Relaxed crystal structures

Tl3FeF5 (Cmcm), relaxed in r2SCAN+U:
{"group": "Cmcm", "cell": {"a": 12.539, "b": 9.533, "c": 5.912}, "sites": [["Tl", "4c", 0, 0.3531, 0.25], ["Tl", "8g", 0.196, 0.6859, 0.25], ["Fe", "4a", 0, 0, 0], ["F", "4c", 0, 0.8307, 0.25], ["F", "8e", 0.3702, 0, 0], ["F", "8g", 0.1036, 0.0711, 0.25]]}

FrFeF3 (C2221), relaxed in r2SCAN+U:
{"group": "C222_1", "cell": {"a": 6.273, "b": 10.961, "c": 10.184}, "sites": [["Fr", "4a", 0.0043, 0, 0], ["Fr", "4b", 0, 0.6618, 0.25], ["Fe", "8c", 0.0017, 0.3309, 0.1093], ["F", "4a", 0.5051, 0, 0], ["F", "4b", 0, 0.1878, 0.25], ["F", "8c", 0.211, 0.3999, 0.2393], ["F", "8c", 0.2351, 0.2533, 0.4945]]}
